Relaxed crystal structures

Mg2SiO4 (Pbam), relaxed in r2SCAN:
{"group": "Pbam", "cell": {"a": 4.99, "b": 8.781, "c": 2.807}, "sites": [["Si", "2a", 0, 0, 0], ["Mg", "4h", 0.064, 0.3157, 0.5], ["O", "4h", 0.2247, 0.0505, 0.5], ["O", "4g", 0.3611, 0.3171, 0]]}

Mg2SiO4 (Imma), relaxed in r2SCAN:
{"group": "Imma", "cell": {"a": 5.771, "b": 5.638, "c": 8.262}, "sites": [["Si", "4a", 0, 0, 0], ["Mg", "4d", 0.25, 0.25, 0.75], ["Mg", "4e", 0, 0.25, 0.3602], ["O", "8h", 0, 0.9903, 0.2099], ["O", "8i", 0.2143, 0.25, -0.0001]]}

Mg2SiO4 (I4/mmm), relaxed in r2SCAN:
{"group": "I4/mmm", "cell": {"a": 3.457, "c": 10.649}, "sites": [["Si", "2a", 0, 0, 0], ["Mg", "4e", 0, 0, 0.3498], ["O", "4c", 0, 0.5, 0], ["O", "4e", 0, 0, 0.1671]]}

Mg2SiO4 (Cmmm), relaxed in r2SCAN:
{"group": "Cmmm", "cell": {"a": 5.959, "b": 8.172, "c": 2.802}, "sites": [["Si", "2a", 0, 0, 0], ["Mg", "4f", 0.25, 0.25, 0.5], ["O", "4h", 0.2006, 0, 0.5], ["O", "4i", 0, 0.2168, 0]]}
